Relaxed surfaces of Ca7Te6Sb2Mg2 (P-3m1)

Miller indices refer to the conventional cell with roughly a = 4.5 Å, c = 30.5 Å. A slab's termination, or an adsorbate's site, needn't be the most stable one. Unless it was free, the lattice is the bulk crystal's, which may come from another functional.

A (10-11) slab (21 Ca, 6 Mg, 6 Sb and 18 Te atoms), relaxed in r2SCAN+rVV10:
51
Lattice="4.4984 0 0 2.2492 30.5493 0 0 0 27.7285" pbc="T T F"
Te 4.498 20.302 7.661
Ca 2.249 18.327 8.516
Te 4.498 27.813 8.718
Ca 2.249 21.834 9.125
Mg 4.498 13.453 9.29
Sb 4.498 16.209 9.33
Te 2.249 4.797 9.707
Ca 2.249 25.901 9.679
Ca 2.249 29.397 10.144
Sb 2.249 12.171 10.217
Te 4.498 23.737 10.451
Mg 2.249 15.198 10.633
Ca 4.498 2.899 10.701
Ca 4.498 6.375 11.139
Te 2.249 0.742 11.463
Te 2.249 19.731 11.46
Ca 4.498 10.371 11.592
Ca 4.498 17.684 12.309
Te 2.249 8.295 12.421
Te 2.249 27.311 12.504
Ca 4.498 21.477 12.824
Mg 2.249 12.906 12.984
Sb 2.249 15.725 13.422
Ca 4.498 25.27 13.351
Te 4.498 4.337 13.518
Ca 4.498 29.059 13.864
Te 2.249 23.231 14.211
Sb 4.498 11.843 14.307
Ca 2.249 2.299 14.377
Mg 4.498 14.663 14.745
Ca 2.249 6.092 14.904
Te 4.498 0.257 15.224
Te 4.498 19.274 15.308
Ca 2.249 9.884 15.419
Ca 2.249 17.198 16.137
Te 4.498 7.838 16.268
Te 4.498 26.826 16.265
Ca 2.249 21.194 16.59
Ca 2.249 24.67 17.027
Mg 4.498 12.371 17.095
Te 2.249 3.831 17.278
Sb 4.498 15.397 17.511
Ca 2.249 28.721 17.584
Ca 4.498 1.667 18.05
Te 4.498 22.772 18.022
Sb 2.249 11.36 18.399
Mg 2.249 14.115 18.438
Ca 4.498 5.735 18.604
Te 4.498 30.305 19.011
Ca 4.498 9.242 19.213
Te 2.249 7.267 20.067

A (10-12) slab (42 Ca, 12 Mg, 12 Sb and 36 Te atoms), relaxed in r2SCAN+rVV10:
102
Lattice="8.9968 0 0 0 31.2856 0 0 0 26.3389" pbc="T T F"
Te -0.001 21.412 7.816
Te 4.498 21.419 7.822
Te 2.253 5.719 7.94
Te 6.746 5.717 7.949
Ca 0.006 31.164 8.17
Ca 6.745 19.35 8.435
Ca 2.251 19.352 8.444
Ca 4.497 3.645 8.64
Mg 0 14.421 8.592
Mg 4.499 14.42 8.594
Ca 0.004 3.734 8.758
Sb -0.001 17.152 8.979
Sb 4.498 17.151 8.981
Te 2.243 1.519 9.234
Te 6.757 1.517 9.224
Sb 2.249 13.032 9.35
Sb 6.748 13.033 9.351
Ca 0.003 7.129 9.545
Ca 6.754 22.747 9.46
Ca 2.241 22.751 9.462
Ca 4.496 7.092 9.552
Te 4.495 28.658 9.625
Te 0 28.641 9.675
Mg 2.248 15.986 10.145
Mg 6.748 15.986 10.146
Ca 0.001 11.062 10.491
Ca 4.497 11.059 10.486
Ca 6.669 26.68 10.528
Ca 2.324 26.692 10.572
Te 2.252 8.893 11.045
Te 6.746 8.897 11.039
Te 4.497 24.448 11.018
Te -0.001 24.517 10.979
Ca 6.641 30.259 11.234
Ca 2.354 30.261 11.25
Te 2.248 20.398 11.533
Te 6.748 20.393 11.528
Te 0.004 4.839 11.699
Te 4.495 4.782 11.657
Ca 0.002 18.262 12.122
Ca 4.495 18.26 12.121
Ca 6.774 2.659 12.25
Mg 2.25 13.423 12.185
Mg 6.747 13.425 12.186
Ca 2.224 2.653 12.273
Te 4.501 0.546 12.947
Te 8.995 0.483 12.908
Sb 2.249 16.169 12.975
Sb 6.747 16.173 12.976
Ca 4.512 21.963 13.12
Ca 8.981 21.982 13.097
Ca 2.265 6.393 13.242
Ca 6.734 6.412 13.219
Sb 0 12.206 13.364
Sb 4.499 12.202 13.363
Te 6.745 27.829 13.392
Te 2.251 27.892 13.431
Ca 0.025 25.722 14.066
Ca 4.472 25.716 14.089
Ca 2.247 10.114 14.217
Ca 6.751 10.115 14.218
Mg 4.499 14.95 14.153
Mg 8.996 14.952 14.154
Te 2.245 23.536 14.64
Te 6.751 23.594 14.682
Te 0.002 7.977 14.806
Te 4.498 7.982 14.811
Ca 4.605 29.401 15.105
Ca 8.892 29.399 15.089
Te 6.749 3.927 15.321
Te 4.5 19.478 15.3
Te 8.994 19.482 15.294
Te 2.25 3.858 15.36
Ca 4.577 1.695 15.811
Ca 8.922 1.683 15.767
Ca 2.248 17.313 15.848
Ca 6.749 17.316 15.853
Mg 0.001 12.389 16.194
Mg 4.498 12.389 16.193
Te 2.25 31.02 16.664
Te 6.751 31.003 16.714
Ca 2.246 21.246 16.794
Ca 6.75 21.283 16.787
Ca 0.008 5.624 16.877
Ca 4.492 5.628 16.879
Sb 0 15.343 16.989
Sb 4.498 15.342 16.988
Te 0.006 26.856 17.105
Te 4.489 26.858 17.115
Sb 2.25 11.223 17.36
Sb 6.748 11.224 17.358
Ca 2.245 24.641 17.581
Mg 2.249 13.954 17.746
Mg 6.747 13.955 17.744
Ca 6.749 24.73 17.699
Ca 4.501 9.026 17.904
Ca 8.995 9.023 17.895
Ca 2.243 28.497 18.169
Te 4.5 22.658 18.39
Te 8.993 22.656 18.399
Te 2.25 6.963 18.523
Te 6.748 6.956 18.517

A (10-18) slab (28 Ca, 8 Mg, 8 Sb and 24 Te atoms), relaxed in r2SCAN+rVV10 with the first 34 atoms held:
68
Lattice="4.4984 0 0 0 43.4671 0 0 0 24.1295" pbc="T T F"
Te 0 2.848 10.226
Te 0 35.471 10.249
Sb 0 13.783 10.296
Te 0 24.626 10.271
Mg 2.249 12.165 10.494
Ca 2.249 5.096 10.674
Ca 2.249 16.026 10.74
Ca 0 21.449 10.73
Ca 2.249 26.872 10.718
Ca 0 32.294 10.707
Ca 2.249 37.717 10.696
Ca 0 43.139 10.684
Mg 2.249 8.957 10.92
Sb 0 7.338 11.118
Te 0 39.962 11.143
Te 0 18.273 11.188
Te 0 29.118 11.165
Te 2.249 0.055 12.941
Sb 2.249 10.99 13.011
Te 2.249 21.833 12.987
Te 2.249 32.678 12.964
Mg 0 9.371 13.209
Ca 0 2.302 13.39
Ca 2.249 18.656 13.445
Ca 0 24.079 13.434
Ca 2.249 29.501 13.423
Ca 0 34.923 13.411
Ca 2.249 40.346 13.4
Ca 0 13.233 13.455
Mg 0 6.163 13.636
Sb 2.249 4.545 13.834
Te 2.249 15.48 13.904
Te 2.249 26.324 13.881
Te 2.249 37.169 13.858
Sb 2.249 16.774 7.493
Te 2.249 5.457 7.557
Te 2.249 27.321 7.612
Te 2.249 38.113 7.59
Mg 0 15.388 7.933
Ca 0 7.545 7.987
Ca 0 40.245 8.049
Ca 0 18.878 8.064
Ca 0 29.442 8.074
Ca 2.249 2.375 8.185
Ca 2.249 24.285 8.203
Ca 2.249 35.045 8.196
Sb 2.249 10.085 8.276
Mg 0 11.613 8.388
Te 2.249 21.201 8.424
Te 2.249 31.917 8.387
Te 2.249 42.736 8.358
Mg 2.249 6.715 15.741
Te 0 29.879 15.743
Te 0 40.594 15.705
Te 0 19.059 15.772
Sb 0 8.243 15.853
Ca 0 15.953 15.945
Ca 0 26.75 15.933
Ca 0 37.51 15.926
Ca 2.249 10.783 16.143
Ca 2.249 21.55 16.081
Ca 2.249 32.353 16.056
Ca 2.249 42.917 16.065
Mg 2.249 2.94 16.197
Te 0 23.682 16.539
Te 0 34.475 16.518
Sb 0 1.555 16.636
Te 0 12.871 16.573

A (0001) slab (7 Ca, 2 Mg, 2 Sb and 6 Te atoms), relaxed in r2SCAN+rVV10:
17
Lattice="4.4984 0 0 -2.2492 3.8957 0 0 0 43.3893" pbc="T T F"
Mg 2.249 1.299 7.705
Sb 0 2.597 8.432
Ca 0 0 10.388
Te 2.249 1.299 12.274
Ca 0 0 14.159
Te 0 2.597 16.043
Ca 0 0 17.927
Te 2.249 1.299 19.811
Ca 0 0 21.695
Te 0 2.597 23.579
Ca 0 0 25.462
Te 2.249 1.299 27.347
Ca 0 0 29.231
Te 0 2.597 31.115
Ca 0 0 33.002
Sb 2.249 1.299 34.957
Mg 0 2.597 35.685
